Relaxed crystal structures

YInTe3 (C2/m), relaxed in r2SCAN+rVV10:
{"group": "C2/m", "cell": {"a": 19.099, "b": 4.461, "c": 8.652, "beta": 102.34}, "sites": [["In", "4i", 0.0875, 0, 0.8168], ["Y", "4i", 0.3372, 0, 0.6764], ["Te", "4i", 0.1847, 0, 0.1013], ["Te", "4i", 0.1701, 0, 0.5756], ["Te", "4i", 0.5003, 0, 0.2542]]}
